Relaxed crystal structures

LiHf3N4 (I-43m), relaxed in r2SCAN:
{"group": "I-43m", "cell": {"a": 8.99}, "sites": [["Li", "8c", 0.1111, 0.1111, 0.1111], ["Hf", "24g", 0.3765, 0.3765, 0.1318], ["N", "8c", 0.8666, 0.8666, 0.8666], ["N", "24g", 0.1255, 0.1255, 0.3815]]}

Mg2Hf6CN7 (Fm-3m), relaxed in r2SCAN:
{"group": "Fm-3m", "cell": {"a": 9.007}, "sites": [["Mg", "8c", 0.25, 0.25, 0.25], ["Hf", "24e", 0.2487, 0, 0], ["C", "4a", 0, 0, 0], ["N", "4b", 0.5, 0.5, 0.5], ["N", "24d", 0, 0.25, 0.25]]}

Li2Hf6CON6 (Fm-3m), relaxed in r2SCAN:
{"group": "Fm-3m", "cell": {"a": 8.939}, "sites": [["Li", "8c", 0.25, 0.25, 0.25], ["Hf", "24e", 0.2466, 0, 0], ["C", "4a", 0, 0, 0], ["O", "4b", 0.5, 0.5, 0.5], ["N", "24d", 0, 0.25, 0.25]]}

Li4MgHf15N20 (P4/m), relaxed in r2SCAN:
{"group": "P4/m", "cell": {"a": 9.977, "c": 4.456}, "sites": [["Mg", "1a", 0, 0, 0], ["Li", "4j", 0.4, 0.7991, 0], ["Hf", "4j", 0.3044, 0.1017, 0], ["Hf", "1c", 0.5, 0.5, 0], ["Hf", "4k", 0.2041, 0.8973, 0.5], ["Hf", "2f", 0, 0.5, 0.5], ["Hf", "4k", 0.4019, 0.3005, 0.5], ["N", "4j", 0.1965, 0.9018, 0], ["N", "2e", 0, 0.5, 0], ["N", "4j", 0.4005, 0.2994, 0], ["N", "1b", 0, 0, 0.5], ["N", "4k", 0.3989, 0.8006, 0.5], ["N", "4k", 0.3003, 0.1002, 0.5], ["N", "1d", 0.5, 0.5, 0.5]]}

Mg4Hf11N16 (I4/mmm), relaxed in r2SCAN:
{"group": "I4/mmm", "cell": {"a": 8.988, "c": 8.884}, "sites": [["Mg", "8h", 0.2471, 0.2471, 0], ["Hf", "2b", 0, 0, 0.5], ["Hf", "4c", 0, 0.5, 0], ["Hf", "16n", 0, 0.2456, 0.242], ["N", "4e", 0, 0, 0.2532], ["N", "4d", 0, 0.5, 0.25], ["N", "8i", 0.2625, 0, 0], ["N", "8j", 0.2524, 0.5, 0], ["N", "8f", 0.25, 0.25, 0.25]]}

YMg3Hf12C4N12 (Im-3m), relaxed in r2SCAN:
{"group": "Im-3m", "cell": {"a": 9.097}, "sites": [["Y", "2a", 0, 0, 0], ["Mg", "6b", 0, 0.5, 0.5], ["Hf", "24h", 0, 0.2524, 0.2524], ["C", "8c", 0.25, 0.25, 0.25], ["N", "12e", 0.2563, 0, 0], ["N", "12d", 0.25, 0, 0.5]]}

Mg3AlHf12C4N12 (Im-3m), relaxed in r2SCAN:
{"group": "Im-3m", "cell": {"a": 9.024}, "sites": [["Al", "2a", 0, 0, 0], ["Mg", "6b", 0, 0.5, 0.5], ["Hf", "24h", 0, 0.2503, 0.2503], ["C", "8c", 0.25, 0.25, 0.25], ["N", "12e", 0.2384, 0, 0], ["N", "12d", 0.25, 0, 0.5]]}

YMg3Hf12C4N12 (Fmm2), relaxed in r2SCAN:
{"group": "Fmm2", "cell": {"a": 9.127, "b": 12.875, "c": 12.895}, "sites": [["Y", "4a", 0, 0, 0.2521], ["Mg", "4a", 0, 0, 0.4993], ["Mg", "8c", 0, 0.2495, 0.2505], ["Hf", "4a", 0, 0, 0.0008], ["Hf", "4a", 0, 0, 0.7483], ["Hf", "8c", 0, 0.2519, 0.0003], ["Hf", "16e", 0.2536, 0.1261, 0.1258], ["Hf", "16e", 0.251, 0.1264, 0.8743], ["C", "8d", 0.2573, 0, 0.2501], ["C", "8b", 0.25, 0.25, 0.0002], ["N", "8c", 0, 0.1255, 0.118], ["N", "8c", 0, 0.1295, 0.3791], ["N", "8c", 0, 0.1251, 0.6254], ["N", "8c", 0, 0.1225, 0.8771], ["N", "8d", 0.2458, 0, -0.0001], ["N", "8b", 0.25, 0.25, 0.25]]}

YMg3Hf12C4N12 (R-3m), relaxed in r2SCAN:
{"group": "R-3m", "cell": {"a": 6.434, "c": 31.5}, "sites": [["Y", "3a", 0, 0, 0], ["Mg", "3b", 0, 0, 0.5], ["Mg", "6c", 0, 0, 0.2496], ["Hf", "9e", 0.5, 0, 0], ["Hf", "9d", 0.5, 0, 0.5], ["Hf", "18h", 0.1683, 0.8317, 0.0845], ["C", "6c", 0, 0, 0.1253], ["C", "6c", 0, 0, 0.3753], ["N", "18h", 0.8296, 0.1704, 0.0428], ["N", "18h", 0.4995, 0.5005, 0.1253]]}
